Relaxed structures from a DFT study of the Ga vacancy at the Ga core of the 30° Shockley partial in GaAs (F-43m)

They can include metastable forms and reference structures, such as a clean host or a free molecule. Learned potentials proposed many of the starting structures, and made any amorphous part.

The defect in the dipole's cell (As288Ga287, charge +1), relaxed in r2SCAN:
575
Lattice="21.4436 -19.6645 0.9696 20.3312 19.6645 -0.8532 0 0 16.0337" pbc="T T T"
As 12.49 9.416 -0.358
Ga 28.729 10.201 -0.285
As 17.194 6.139 -0.181
Ga 26.462 6.931 -0.198
As 19.486 9.4 -0.168
As 26.427 9.382 -0.21
Ga 14.821 10.23 -0.237
Ga 21.803 10.208 -0.161
As 14.844 12.698 -0.217
Ga 24.113 13.475 -0.158
As 21.919 2.851 -0.059
Ga 17.261 3.686 -0.111
Ga 24.227 3.664 -0.08
As 24.156 6.118 -0.144
Ga 19.515 6.945 -0.148
As 21.802 12.664 -0.132
Ga 17.177 13.501 -0.143
As 24.134 15.93 -0.086
As 17.235 15.96 -0.06
Ga 19.571 16.781 -0.033
As 12.969 -0.459 0.143
As 19.733 -0.413 0.077
Ga 15.214 0.414 0.059
Ga 22.04 0.398 0.067
Ga 29.179 0.414 0.132
Ga 12.987 -2.921 0.287
Ga 26.879 -2.846 0.267
As 29.291 -6.928 0.409
As 31.616 -3.552 0.427
Ga 10.73 -6.313 0.465
Ga 31.609 -6.04 0.508
As 10.757 -3.902 0.472
As 8.395 -7.025 0.593
Ga 6.098 -2.906 0.712
Ga 33.946 -2.691 0.801
As 6.136 -0.431 0.853
Ga 3.898 0.442 0.957
As 41.204 -0.419 1.092
As 34.001 -0.188 1.15
Ga 38.91 0.421 1.153
As 4.221 2.884 1.195
Ga 6.583 3.686 1.262
Ga 34.466 3.742 1.444
As 6.639 6.144 1.367
As 34.535 6.19 1.515
As 32.294 2.705 1.613
Ga 8.983 6.932 1.558
Ga 11.324 10.262 1.62
As 11.428 2.808 1.683
As 13.688 6.135 1.723
Ga 29.927 6.953 1.674
As 29.902 9.403 1.695
As 9.581 -0.627 1.761
Ga 13.743 3.676 1.802
Ga 27.693 3.67 1.847
As 27.628 6.126 1.796
Ga 16.014 6.953 1.807
As 15.995 9.414 1.779
As 22.96 9.388 1.84
Ga 18.322 10.22 1.832
Ga 25.27 10.197 1.802
As 25.261 12.649 1.828
As 25.394 2.846 1.926
As 18.434 2.859 1.917
Ga 20.748 3.671 1.93
As 20.68 6.125 1.865
Ga 22.993 6.934 1.857
As 18.333 12.678 1.861
Ga 20.655 13.489 1.882
Ga 23.022 16.773 1.946
Ga 25.551 0.39 2.039
As 20.704 15.946 1.961
As 16.279 -0.416 2.119
As 23.239 -0.42 2.069
Ga 11.764 0.393 2.076
Ga 18.579 0.409 2.079
As 18.737 -16.779 2.189
Ga 21.049 -15.952 2.162
As 21.114 -13.497 2.243
As 21.047 -3.684 2.198
Ga 16.41 -2.87 2.22
Ga 23.363 -2.872 2.204
As 30.487 -0.232 2.152
Ga 16.511 -12.675 2.296
Ga 23.434 -12.679 2.256
As 16.505 -10.222 2.327
As 23.456 -10.222 2.288
Ga 18.816 -9.406 2.286
Ga 25.781 -9.406 2.335
As 18.79 -6.952 2.273
As 25.777 -6.946 2.313
Ga 14.157 -6.164 2.349
Ga 21.105 -6.137 2.26
As 14.117 -3.708 2.306
As 28.082 -3.654 2.301
Ga 28.104 -6.114 2.387
Ga 9.555 -3.016 2.403
Ga 30.372 -2.68 2.354
As 30.448 -10.254 2.487
Ga 11.878 -9.453 2.459
As 11.863 -7.008 2.49
As 32.779 -6.92 2.538
Ga 7.234 -6.212 2.608
Ga 35.107 -6.104 2.726
As 7.25 -3.765 2.662
Ga 7.491 0.411 2.74
As 35.148 -3.62 2.792
Ga 37.508 -2.859 2.909
As 2.826 -0.426 2.965
Ga 0.542 0.424 3.021
As 37.667 -0.397 3.109
Ga 35.363 0.476 3.091
As 7.797 2.825 3.255
As 35.623 2.915 3.427
Ga 33.381 6.962 3.54
Ga 10.171 3.586 3.609
Ga 31.111 3.665 3.561
As 10.164 6.073 3.595
As 31.086 6.134 3.647
As 12.49 9.413 3.65
Ga 12.492 6.935 3.701
Ga 28.74 10.206 3.712
As 14.928 2.855 3.849
As 17.188 6.131 3.827
Ga 26.466 6.939 3.801
As 19.486 9.398 3.839
As 26.433 9.391 3.795
Ga 14.816 10.242 3.763
Ga 21.805 10.21 3.847
As 14.829 12.717 3.778
Ga 24.128 13.484 3.849
Ga 28.955 0.361 3.916
As 28.832 2.84 3.852
As 21.921 2.852 3.944
Ga 17.254 3.674 3.901
Ga 24.225 3.666 3.917
As 24.16 6.12 3.859
Ga 19.511 6.941 3.86
As 21.813 12.668 3.874
Ga 17.166 13.505 3.86
As 24.178 15.944 3.918
As 17.217 15.965 3.939
Ga 19.55 16.782 3.972
As 19.77 -0.418 4.074
As 26.66 -0.431 4.093
Ga 15.058 0.409 4.092
Ga 22.068 0.4 4.057
As 22.188 -16.78 4.16
Ga 24.517 -15.952 4.176
Ga 17.597 -15.946 4.21
As 17.577 -3.692 4.22
As 24.534 -3.693 4.234
Ga 19.88 -2.871 4.192
As 12.733 -0.438 4.198
As 17.649 -13.493 4.289
As 24.587 -13.497 4.264
Ga 19.96 -12.675 4.255
Ga 26.918 -12.686 4.331
As 19.97 -10.221 4.288
Ga 15.349 -9.425 4.344
Ga 22.287 -9.407 4.289
As 15.326 -6.973 4.337
As 22.268 -6.954 4.274
Ga 17.631 -6.146 4.279
Ga 24.589 -6.145 4.301
Ga 12.94 -2.889 4.298
Ga 26.855 -2.876 4.262
As 13.047 -10.261 4.429
As 26.95 -10.225 4.353
As 29.29 -6.937 4.418
As 31.626 -3.592 4.409
Ga 29.282 -9.41 4.465
Ga 10.671 -6.151 4.481
Ga 31.615 -6.073 4.514
As 10.638 -3.67 4.495
As 8.386 -7.008 4.596
Ga 6.168 -2.909 4.714
Ga 33.981 -2.859 4.823
As 6.413 -0.444 4.811
Ga 4.086 0.415 4.928
As 41.114 -0.416 5.096
As 34.27 -0.401 5.151
Ga 38.816 0.43 5.15
As 4.251 2.871 5.193
Ga 6.599 3.675 5.256
As 6.648 6.136 5.364
Ga 34.534 3.758 5.468
As 34.533 6.195 5.537
Ga 32.165 0.638 5.582
Ga 8.987 6.928 5.56
Ga 11.324 10.254 5.63
As 11.388 2.785 5.715
As 32.213 3.023 5.656
As 13.677 6.117 5.736
Ga 29.921 6.945 5.674
As 29.902 9.396 5.691
Ga 13.725 3.652 5.819
Ga 27.67 3.677 5.844
As 27.621 6.128 5.8
Ga 16.006 6.946 5.811
As 15.99 9.41 5.779
As 22.959 9.385 5.847
Ga 18.319 10.216 5.836
Ga 25.268 10.192 5.81
As 25.255 12.642 5.842
As 25.378 2.849 5.932
As 18.44 2.859 5.923
Ga 20.753 3.671 5.937
As 20.682 6.124 5.872
Ga 22.995 6.932 5.862
As 18.332 12.676 5.859
Ga 20.656 13.49 5.882
Ga 23.027 16.78 5.937
As 20.708 15.948 5.953
As 16.304 -0.421 6.066
As 23.198 -0.425 6.091
As 30.087 -0.427 6.056
Ga 18.597 0.408 6.051
Ga 25.49 0.398 6.068
As 18.717 -16.78 6.203
Ga 21.036 -15.952 6.173
As 21.04 -3.687 6.213
Ga 16.411 -2.875 6.213
Ga 23.352 -2.876 6.216
As 21.104 -13.498 6.253
Ga 16.508 -12.665 6.309
Ga 23.424 -12.677 6.267
As 16.504 -10.218 6.343
As 23.45 -10.223 6.297
Ga 18.814 -9.404 6.298
Ga 25.776 -9.412 6.346
As 18.787 -6.952 6.288
As 25.769 -6.955 6.323
Ga 14.161 -6.168 6.342
Ga 21.1 -6.14 6.273
As 14.119 -3.714 6.283
As 28.063 -3.677 6.311
Ga 11.628 0.382 6.272
Ga 11.877 -9.458 6.432
As 11.865 -7.015 6.43
Ga 28.096 -6.136 6.399
Ga 30.405 -2.863 6.376
As 30.449 -10.26 6.494
As 32.783 -6.934 6.553
Ga 7.228 -6.225 6.626
Ga 9.523 -3.015 6.619
As 7.225 -3.783 6.707
Ga 35.117 -6.134 6.758
As 35.157 -3.668 6.846
Ga 37.512 -2.874 6.927
As 2.854 -0.417 6.896
Ga 7.351 0.43 6.94
Ga 0.56 0.424 6.964
As 9.517 -0.621 7.25
As 37.663 -0.411 7.152
Ga 35.368 0.457 7.269
As 7.761 2.85 7.283
As 35.6 2.906 7.467
Ga 10.15 3.603 7.631
As 10.155 6.082 7.607
Ga 33.376 6.997 7.564
Ga 31.052 3.755 7.717
As 31.068 6.193 7.682
Ga 12.488 6.935 7.711
As 12.491 9.409 7.66
Ga 28.731 10.195 7.713
As 17.193 6.141 7.834
Ga 26.461 6.93 7.818
As 19.484 9.4 7.847
As 26.428 9.38 7.804
Ga 14.823 10.224 7.775
As 14.846 12.688 7.794
As 14.95 2.855 7.857
As 28.798 2.878 7.866
Ga 17.263 3.687 7.906
Ga 24.222 3.666 7.936
As 24.155 6.118 7.87
Ga 19.516 6.945 7.868
Ga 21.803 10.207 7.855
As 21.799 12.664 7.882
Ga 17.179 13.494 7.868
Ga 24.112 13.474 7.858
As 24.132 15.929 7.928
As 17.241 15.952 7.943
Ga 28.926 0.436 8.034
As 21.917 2.851 7.957
Ga 19.574 16.781 7.975
As 19.729 -0.414 8.093
As 26.653 -0.425 8.083
Ga 15.218 0.414 8.077
Ga 22.033 0.398 8.081
As 22.193 -16.783 8.157
Ga 17.584 -15.952 8.227
Ga 24.524 -15.956 8.172
As 17.562 -3.684 8.232
As 24.534 -3.691 8.241
Ga 19.868 -2.866 8.203
As 12.972 -0.459 8.16
As 17.64 -13.497 8.301
As 24.589 -13.502 8.263
Ga 19.953 -12.679 8.267
Ga 26.923 -12.698 8.333
As 19.969 -10.225 8.298
Ga 22.285 -9.41 8.299
As 15.313 -6.959 8.349
As 22.268 -6.956 8.283
Ga 17.62 -6.138 8.29
Ga 24.588 -6.145 8.311
Ga 12.988 -2.921 8.303
Ga 26.854 -2.874 8.28
As 13.03 -10.221 8.441
As 26.95 -10.235 8.36
Ga 15.34 -9.41 8.356
As 29.289 -6.945 8.43
Ga 29.282 -9.418 8.473
Ga 10.73 -6.314 8.48
Ga 31.619 -6.087 8.528
As 10.758 -3.903 8.487
As 31.641 -3.607 8.452
As 8.397 -7.03 8.599
Ga 6.098 -2.909 8.727
Ga 33.997 -2.806 8.858
As 6.136 -0.433 8.865
Ga 3.897 0.441 8.966
As 41.201 -0.419 9.086
Ga 38.909 0.42 9.138
As 34.142 -0.359 9.248
As 4.222 2.881 9.21
Ga 6.584 3.684 9.279
As 6.638 6.141 9.385
Ga 34.487 3.754 9.51
As 34.53 6.193 9.545
Ga 8.982 6.928 9.576
Ga 11.325 10.251 9.64
As 11.428 2.808 9.701
As 32.193 2.987 9.695
As 13.688 6.134 9.742
Ga 29.904 6.998 9.699
As 29.894 9.433 9.709
As 9.58 -0.628 9.777
Ga 13.744 3.676 9.819
As 27.622 6.131 9.818
Ga 16.015 6.953 9.824
As 15.994 9.413 9.797
Ga 18.322 10.219 9.849
Ga 25.273 10.195 9.82
As 25.261 12.647 9.844
As 18.438 2.862 9.936
Ga 27.675 3.677 9.901
As 20.682 6.126 9.883
Ga 22.997 6.934 9.877
As 22.962 9.387 9.856
As 18.332 12.676 9.877
Ga 20.654 13.49 9.898
As 30.031 -0.414 10.042
As 25.382 2.851 9.95
Ga 20.752 3.672 9.951
As 20.702 15.946 9.975
Ga 23.021 16.773 9.961
As 16.285 -0.412 10.138
As 23.212 -0.423 10.095
Ga 11.763 0.393 10.092
Ga 18.586 0.412 10.101
Ga 25.507 0.399 10.083
As 18.73 -16.785 10.204
Ga 21.044 -15.955 10.175
As 21.042 -3.685 10.216
Ga 16.412 -2.866 10.237
Ga 23.355 -2.874 10.226
As 21.108 -13.501 10.259
Ga 16.502 -12.665 10.32
Ga 23.429 -12.684 10.273
As 16.504 -10.217 10.346
As 23.45 -10.228 10.305
Ga 18.813 -9.403 10.304
As 18.789 -6.951 10.291
As 25.764 -6.96 10.331
Ga 21.101 -6.137 10.279
As 14.118 -3.704 10.323
As 28.046 -3.686 10.324
Ga 25.774 -9.416 10.353
Ga 14.158 -6.157 10.366
Ga 28.089 -6.142 10.407
Ga 9.555 -3.018 10.418
Ga 30.364 -2.831 10.372
Ga 32.166 0.648 10.412
As 30.448 -10.261 10.506
Ga 11.879 -9.443 10.479
As 11.864 -7 10.507
As 32.79 -6.938 10.564
Ga 7.237 -6.219 10.622
As 7.25 -3.77 10.676
Ga 35.129 -6.146 10.76
As 35.188 -3.687 10.836
Ga 7.487 0.409 10.756
Ga 37.542 -2.885 10.93
As 2.827 -0.426 10.974
Ga 0.543 0.424 11.024
As 37.786 -0.431 11.129
Ga 35.505 0.377 11.213
As 7.796 2.823 11.272
As 35.625 2.861 11.452
Ga 10.17 3.585 11.626
As 10.164 6.072 11.613
Ga 33.385 6.989 11.572
Ga 31.09 3.84 11.713
As 31.059 6.254 11.696
Ga 12.491 6.934 11.721
As 12.491 9.411 11.673
Ga 28.739 10.212 11.739
As 17.189 6.133 11.845
Ga 26.469 6.94 11.833
As 26.434 9.392 11.816
Ga 14.82 10.231 11.791
As 14.837 12.699 11.816
As 14.929 2.857 11.867
As 28.851 2.856 11.884
Ga 17.255 3.676 11.919
As 24.163 6.121 11.882
Ga 19.512 6.943 11.879
As 19.487 9.4 11.857
Ga 21.806 10.211 11.864
As 21.812 12.669 11.891
Ga 17.172 13.495 11.885
Ga 24.128 13.484 11.866
As 24.176 15.944 11.935
As 21.926 2.854 11.969
Ga 24.23 3.666 11.954
As 17.227 15.95 11.97
Ga 19.557 16.777 11.994
As 19.779 -0.413 12.101
As 26.642 -0.423 12.12
Ga 15.059 0.411 12.109
Ga 22.078 0.403 12.099
Ga 28.929 0.379 12.085
As 22.188 -16.782 12.171
Ga 17.583 -15.955 12.226
Ga 24.517 -15.953 12.189
As 17.58 -3.686 12.238
Ga 19.883 -2.866 12.213
As 12.733 -0.437 12.215
As 17.645 -13.499 12.304
As 24.587 -13.498 12.279
Ga 19.956 -12.679 12.272
Ga 26.919 -12.685 12.347
As 19.969 -10.223 12.305
Ga 22.285 -9.408 12.306
As 22.267 -6.954 12.291
Ga 17.634 -6.138 12.297
Ga 24.587 -6.144 12.32
As 24.533 -3.691 12.252
Ga 12.94 -2.886 12.315
Ga 26.851 -2.869 12.298
As 13.054 -10.241 12.449
As 26.951 -10.223 12.37
Ga 15.353 -9.409 12.363
As 15.33 -6.961 12.355
As 29.297 -6.932 12.435
As 31.656 -3.577 12.436
Ga 29.284 -9.406 12.482
Ga 10.671 -6.147 12.499
Ga 31.624 -6.06 12.526
As 10.637 -3.667 12.512
As 8.386 -7.003 12.617
Ga 6.167 -2.912 12.73
Ga 34.042 -2.831 12.843
As 6.408 -0.445 12.827
Ga 4.08 0.415 12.945
Ga 32.272 0.634 12.904
As 41.159 -0.423 13.12
Ga 38.877 0.426 13.18
As 4.249 2.871 13.209
As 34.418 -0.424 13.253
Ga 6.598 3.676 13.273
As 6.648 6.138 13.381
Ga 34.528 3.747 13.485
As 34.546 6.19 13.549
Ga 8.987 6.932 13.577
Ga 11.323 10.267 13.648
As 11.387 2.785 13.732
As 32.247 2.971 13.651
Ga 29.915 6.976 13.736
As 29.899 9.42 13.734
Ga 13.724 3.652 13.837
As 13.677 6.118 13.755
As 27.627 6.124 13.83
Ga 16.007 6.944 13.833
As 15.993 9.407 13.805
Ga 25.269 10.194 13.83
As 18.44 2.861 13.942
Ga 27.698 3.666 13.886
As 20.682 6.126 13.89
Ga 22.995 6.934 13.883
As 22.959 9.387 13.865
Ga 18.321 10.216 13.858
As 25.255 12.644 13.859
As 18.335 12.674 13.886
Ga 20.657 13.489 13.903
As 25.398 2.849 13.964
Ga 20.753 3.672 13.958
As 20.709 15.947 13.978
Ga 23.027 16.78 13.958
As 16.305 -0.419 14.084
As 23.236 -0.416 14.13
As 30.275 -0.331 14.051
Ga 18.597 0.41 14.072
Ga 25.546 0.397 14.138
As 18.729 -16.779 14.211
Ga 21.041 -15.95 14.185
As 21.047 -3.681 14.231
Ga 16.412 -2.872 14.23
Ga 23.361 -2.868 14.24
As 21.11 -13.496 14.267
Ga 16.511 -12.661 14.324
Ga 23.428 -12.673 14.282
As 23.455 -10.217 14.313
Ga 18.819 -9.399 14.315
As 18.792 -6.947 14.305
As 25.778 -6.944 14.338
Ga 21.105 -6.134 14.291
As 14.119 -3.71 14.301
As 28.081 -3.653 14.326
Ga 11.626 0.383 14.289
As 16.51 -10.213 14.357
Ga 25.78 -9.403 14.362
As 11.866 -7.007 14.449
Ga 14.162 -6.163 14.36
Ga 28.104 -6.113 14.41
Ga 30.407 -2.771 14.364
As 30.45 -10.255 14.512
Ga 11.878 -9.449 14.451
As 32.779 -6.916 14.575
Ga 7.229 -6.224 14.648
Ga 9.522 -3.014 14.637
As 7.224 -3.782 14.726
Ga 35.113 -6.125 14.786
As 35.158 -3.658 14.882
As 2.859 -0.417 14.923
Ga 37.516 -2.871 14.951
Ga 0.567 0.425 14.998
Ga 7.348 0.43 14.957
As 37.747 -0.417 15.18
As 9.515 -0.62 15.267
Ga 35.453 0.417 15.34
As 7.759 2.851 15.3
As 35.639 2.897 15.464
Ga 10.148 3.604 15.648
As 10.155 6.085 15.623
Ga 33.378 6.991 15.567
Ga 31.151 3.667 15.736
As 31.096 6.142 15.704
Ga 12.487 6.939 15.728
As 14.949 2.854 15.874
As 28.86 2.857 15.889
As 26.812 -0.396 16.124
As 22.194 -16.78 16.175
Ga 24.524 -15.954 16.19
Ga 17.596 -15.947 16.236
As 17.563 -3.684 16.248
Ga 19.87 -2.865 16.219
As 17.655 -13.492 16.311
As 24.591 -13.498 16.28
Ga 19.963 -12.673 16.282
Ga 26.925 -12.693 16.349
As 19.977 -10.218 16.313
Ga 22.293 -9.401 16.316
As 22.279 -6.946 16.299
Ga 17.622 -6.138 16.306
Ga 24.601 -6.13 16.327
As 24.556 -3.675 16.257
As 26.953 -10.227 16.376
Ga 15.343 -9.413 16.369
As 15.314 -6.96 16.366
As 13.034 -10.223 16.455
Ga 29.284 -9.405 16.489
